Relaxed structures: amorphous C66B34 at 2.006 g/cm³

A learned potential made each cell by melting and quenching, and DFT then relaxed it at 0 K.

A cell of the glass, at a fixed density (34 B and 66 C atoms), relaxed in r2SCAN+rVV10:
100
Lattice="9.8664 0 0 0 9.8664 0 0 0 9.8664" pbc="T T T"
B 6.419 6.768 0.126
B 8.255 2.447 0.349
C 9.757 0.378 0.399
C 9.713 1.828 0.475
C 3.124 8.465 0.53
C 4.229 3.701 0.626
C 5.04 4.855 0.793
C 3.429 1.375 0.885
C 8.29 4.79 0.877
C 8.784 7.183 0.918
C 7.694 6.203 0.999
C 0.983 2.72 1.102
C 1.985 6.068 1.148
B 3.787 9.74 1.209
C 7.736 3.489 1.428
B 3.036 7.178 1.493
C 9.693 9.46 1.637
B 2.195 1.858 1.81
B 3.952 2.635 1.779
B 0.468 4.025 1.774
C 8.824 8.289 1.779
C 1.566 5.109 2.041
B 6.326 3.599 2.118
C 5.65 5.038 2.187
B 6.639 6.241 2.195
C 8.845 4.161 2.253
C 4.888 9.509 2.274
B 5.344 0.97 2.464
C 5.517 2.416 2.724
C 3.974 7.012 2.707
B 5.161 8.071 2.674
C 0.536 9.859 2.798
C 1.603 0.911 2.912
B 4.378 5.481 3.008
C 6.625 7.435 3.149
B 7.953 8.219 3.082
B 3.504 2.978 3.476
B 2.099 4.908 3.485
B 8.505 4.322 3.778
C 3.541 4.51 3.943
B 6.228 2.601 4.125
B 0.201 9.008 4.11
C 2.076 0.991 4.248
B 4.237 7.349 4.238
C 0.869 5.032 4.349
C 5.776 7.573 4.371
C 8.566 8.765 4.368
C 7.493 3.478 4.541
C 3.036 1.979 4.635
C 9.573 5.097 4.848
C 1.299 8.559 5.036
C 1.479 0.091 5.244
C 5.743 1.868 5.417
B 3.754 4.759 5.48
C 3.172 7.217 5.468
B 4.303 1.338 5.598
B 6.497 8.01 5.645
C 7.918 8.717 5.589
C 7.584 3.255 5.95
C 4.06 6.188 5.949
C 1.929 7.546 5.919
B 3.018 2.445 6.21
C 6.615 2.216 6.445
B 9.367 5.095 6.417
C 1.191 0.557 6.57
C 3.543 3.792 6.712
C 8.642 8.991 6.831
C 3.679 1.015 6.914
C 8.389 4.005 6.877
C 4.931 6.478 7.044
C 5.942 7.397 6.969
C 2.22 1.316 7.189
C 1.421 6.943 7.24
B 9.836 0.032 7.33
C 0.372 5.946 7.4
B 6.72 1.732 7.921
C 8.228 8.218 7.921
C 3.932 4.138 8.032
B 6.81 7.786 8.12
B 4.376 1.058 8.261
C 8.306 3.671 8.283
B 4.683 5.501 8.277
C 1.953 7.298 8.517
C 5.799 0.633 8.552
C 2.048 1.529 8.676
C 7.691 2.507 8.789
C 0.049 5.712 8.817
B 9.326 8.221 8.925
B 1.68 9.84 8.905
C 0.059 9.633 8.978
C 2.49 8.524 9.129
C 3.826 3.28 9.212
C 3.417 1.831 9.29
B 8.959 4.668 9.293
C 6.098 9.423 9.287
B 1.019 2.331 9.489
C 5.334 5.75 9.631
B 1.345 6.379 9.648
C 6.29 8.203 9.621
C 9.769 7.003 9.729

A cell of the glass, at a fixed density (34 B and 66 C atoms), relaxed in r2SCAN+rVV10:
100
Lattice="9.8664 0 0 0 9.8664 0 0 0 9.8664" pbc="T T T"
B 4.757 7.469 0.111
C 2.387 6.823 0.227
B 3.843 4.127 0.381
C 8.816 6.508 0.472
C 0.33 9.515 0.457
C 3.16 0.09 0.675
C 5.207 3.383 0.661
B 7.432 7.273 0.665
C 1.445 5.013 0.959
C 3.915 8.496 1.073
B 5.672 0.139 1.229
C 7.854 9.03 1.177
B 1.707 9.688 1.161
C 2.574 4.139 1.255
B 2.459 7.932 1.295
C 9.204 9.25 1.445
B 9.045 5.569 1.696
C 4.239 9.807 1.749
B 5.726 4.372 1.854
C 0.546 5.031 1.995
C 5.617 2.818 2.074
C 6.698 6.995 2.116
C 6.82 9.456 2.193
C 6.571 5.515 2.308
C 2.257 3.428 2.418
C 7.848 4.859 2.385
C 1.576 8.795 2.473
B 7.07 2.317 2.598
C 8.146 3.466 2.73
C 6.317 8.125 2.813
B 0.106 9.112 2.821
C 0.867 3.952 2.961
C 9.478 3.098 3.054
B 3.964 8.92 3.061
C 7.285 0.782 3.176
B 4.702 2.504 3.305
C 3.124 2.758 3.346
B 8.807 0.635 3.626
C 9.772 1.817 3.556
C 2.526 8.634 3.564
C 5.203 8.332 3.762
B 1.135 1.633 4.37
B 1.642 3.874 4.378
C 9.646 9.343 4.381
C 6.539 0.999 4.526
C 5.458 1.875 4.606
C 2.429 2.349 4.588
C 2.064 8.166 4.801
C 5.292 8.096 5.161
B 0.123 0.667 5.349
B 0.617 8.394 5.3
C 2.252 4.827 5.435
B 2.841 7.17 5.648
B 3.489 2.691 5.714
C 3.484 4.25 5.821
C 4.41 7.23 5.834
B 6.92 0.215 5.904
C 6.479 8.556 5.884
C 1.76 6.035 5.998
C 4.93 2.131 6.052
C 4.713 4.724 6.332
B 5.648 3.535 6.43
C 0.386 6.241 6.425
C 7.288 7.652 6.513
B 5.276 6.149 6.6
C 6.945 6.278 6.72
C 0.098 7.688 6.652
C 7.857 5.15 6.802
C 9.311 5.117 6.757
C 9.704 1.114 6.853
C 9.214 2.568 6.926
C 7.848 2.615 7.047
B 8.352 0.261 7.136
C 0.083 3.818 7.135
C 7.098 3.856 7.095
B 8.542 8.288 7.066
B 5.518 1.131 7.174
C 7.173 1.329 7.354
C 1.331 3.776 7.782
B 1.969 2.444 7.895
B 0.879 0.597 7.978
B 4.904 5.027 8.014
B 6.146 6.489 8.149
C 2.32 1.118 8.229
C 6.126 4.04 8.311
B 9.78 7.851 8.309
B 2.058 4.935 8.543
C 8.533 9.037 8.471
C 4.983 0.588 8.554
B 6.379 1.584 8.857
C 3.632 5.106 8.935
C 0.081 9.471 8.933
B 3.514 0.619 9.083
C 6.028 3.069 9.307
C 9.83 6.668 9.415
C 6.218 7.409 9.38
B 7.228 8.912 9.478
C 6.068 0.249 9.604
C 1.29 5.911 9.603
C 3.642 6.422 9.676

A cell of the glass, at a fixed density (34 B and 66 C atoms), relaxed in r2SCAN+rVV10:
100
Lattice="9.8664 0 0 0 9.8664 0 0 0 9.8664" pbc="T T T"
B 2.21 7.487 0.047
C 5.509 1.185 0.092
C 6.982 4.951 0.108
C 6.553 2.12 0.162
C 1.133 5.007 0.163
C 2.991 0.002 0.34
C 0.746 3.666 0.415
C 4.136 8.875 0.461
C 4.538 6.482 0.72
C 5.991 4.378 0.978
C 3.51 7.539 0.982
B 5.283 0.025 1.098
C 8.769 8.177 1.324
B 6.132 2.917 1.418
B 4.693 5.131 1.394
B 1.267 2.936 1.746
B 2.41 0.348 1.841
C 0.193 8.276 2.057
C 7.743 7.598 2.19
C 1.464 1.455 2.285
C 3.119 7.45 2.515
C 5.667 9.419 2.496
B 0.944 9.576 2.488
C 0.595 6.948 2.559
C 1.333 4.18 2.734
C 1.946 6.54 2.727
B 6.321 8.038 2.704
C 3.821 4.921 2.758
C 2.321 5.162 2.779
C 9.461 5.934 2.803
B 5.295 2.683 2.86
C 8.123 6.427 2.858
C 9.83 4.564 2.976
B 4.309 6.458 3.008
B 2.657 8.888 3.029
B 8.912 3.388 3.408
C 0.681 1.087 3.501
C 4.382 3.763 3.538
B 6.916 5.912 3.619
C 5.674 6.887 3.586
C 5.085 0.226 3.663
C 9.333 1.872 3.739
C 5.533 1.581 3.996
C 7.507 3.532 4.099
B 3.818 9.594 4.249
B 7.028 2.077 4.28
C 6.925 4.721 4.561
C 8.371 1.441 4.684
C 2.488 9.1 4.695
B 1.19 0.183 4.753
C 4.365 3.512 4.93
B 4.815 6.744 4.941
C 5.132 2.305 5.266
C 3.313 6.565 5.392
B 2.352 7.791 5.601
C 6.435 5.11 5.808
C 2.827 5.342 5.874
C 0.3 0.118 6.013
B 8.804 0.716 5.983
C 3.602 4.128 5.98
C 5.832 6.379 6.024
C 5.771 1.969 6.47
B 1.404 5.254 6.534
C 1.131 7.673 6.616
B 6.388 0.558 6.729
C 0.456 6.457 6.708
C 5.664 9.073 6.703
B 6.382 7.485 6.843
B 6.927 4.301 7.023
C 7.827 0.456 7.241
C 3.464 3.37 7.187
B 8.836 6.236 7.194
B 0.544 9.011 7.193
C 7.864 7.483 7.334
C 1.095 4.011 7.384
B 8.492 8.893 7.364
C 8.305 4.742 7.545
C 6.179 3.049 7.598
C 5.146 8.447 7.694
C 2.174 3.232 7.801
B 4.687 2.661 7.855
B 9.538 3.981 7.93
B 8.13 1.507 8.341
B 9.538 8.879 8.738
B 2.079 2.006 8.799
C 7.122 2.639 8.759
C 1.002 9.637 8.789
B 7.753 7.3 8.945
C 0.804 1.2 8.956
C 4.513 1.563 8.978
C 9.446 1.83 9.057
B 7.995 3.989 9.15
B 4.979 8.22 9.166
C 3.242 1.189 9.308
C 9.496 3.205 9.498
C 1.982 8.983 9.525
C 6.799 6.275 9.569
C 1.509 6.156 9.765
C 5.586 6.954 9.807
C 8.642 8.257 9.79

A cell of the glass, at a fixed density (34 B and 66 C atoms), relaxed in r2SCAN+rVV10:
100
Lattice="9.8664 0 0 0 9.8664 0 0 0 9.8664" pbc="T T T"
C 1.147 3.796 0.016
C 0.855 7.502 0.002
C 8.686 5.48 0.127
B 2.355 2.869 0.166
C 1.501 5.128 0.444
B 7.045 0.354 0.593
B 6.663 4.183 0.601
C 6.466 1.761 0.686
B 0.149 6.142 0.732
C 7.478 5.517 0.793
C 8.474 9.857 0.838
B 1.823 8.058 1.044
B 2.832 5.56 1.183
C 3.348 3.061 1.387
C 3.085 7.116 1.399
C 4.407 7.957 1.37
C 6.79 2.932 1.606
C 3.7 4.388 1.797
C 1.724 9.396 1.797
C 7.244 6.474 1.905
B 5.923 7.368 2.023
C 4.179 9.27 2.08
B 9.053 0.275 2.195
C 2.95 0.016 2.33
C 9.789 6.33 2.391
C 0.692 0.174 2.459
B 3.798 2.062 2.452
B 7.983 2.685 2.627
C 8.486 7.034 2.584
B 5.659 3.266 2.812
C 4.797 4.597 2.751
B 9.411 4.9 2.824
B 2.561 6.663 2.931
C 6.096 8.365 3.145
B 5.242 9.566 3.092
C 9.279 3.512 3.168
C 2.648 1.135 3.274
C 8.318 1.299 3.294
B 7.22 5.698 3.34
C 1.064 6.712 3.291
C 1.189 1.148 3.423
C 8.504 8.118 3.496
C 4.964 2.13 3.607
B 9.793 2.125 3.743
B 4.897 5.76 3.778
C 7.336 8.8 3.777
B 8.028 4.278 3.861
B 7.201 0.473 3.969
C 5.61 0.789 4.127
C 3.599 6.577 4.059
B 3.559 1.856 4.292
C 0.854 7.39 4.522
B 9.616 8.456 4.494
C 6.346 6.194 4.575
B 6.109 7.753 4.616
B 8.781 1.26 4.995
B 0.742 1.071 5.11
C 7.617 4.222 5.304
C 3.168 7.008 5.329
C 9.532 9.749 5.393
C 5.38 0.216 5.599
C 1.802 7.34 5.593
C 3.082 1.998 5.732
C 6.911 5.438 5.701
C 5.588 8.71 5.75
C 1.774 1.739 6.192
C 8.371 2.113 6.321
C 8.025 3.471 6.421
C 4.002 7.001 6.518
C 5.162 1.179 6.706
C 4.16 2.154 6.691
C 5.217 7.671 6.694
B 9.343 9.272 6.828
C 1.339 7.37 6.965
C 7.048 5.707 7.065
C 0.324 8.21 7.539
C 8.735 1.487 7.557
C 1.536 2 7.624
C 3.415 6.292 7.622
B 6.164 6.795 7.634
B 7.886 4.496 7.659
C 2.057 6.458 7.836
B 3.864 3.017 7.936
C 8.355 0.129 8.017
B 5.894 1.11 8.07
B 0.078 2.279 8.124
C 6.925 9.803 8.348
C 2.551 2.456 8.535
C 4.754 4.137 8.574
B 4.494 5.665 8.574
C 8.806 4.475 8.927
C 0.22 8.371 8.944
C 0.012 3.579 9.018
C 5.395 6.849 8.956
B 1.522 6.262 9.246
C 5.974 2.133 9.281
C 5.819 3.594 9.261
C 6.311 9.175 9.437
B 9.096 9.456 9.381
B 5.318 8.066 9.859
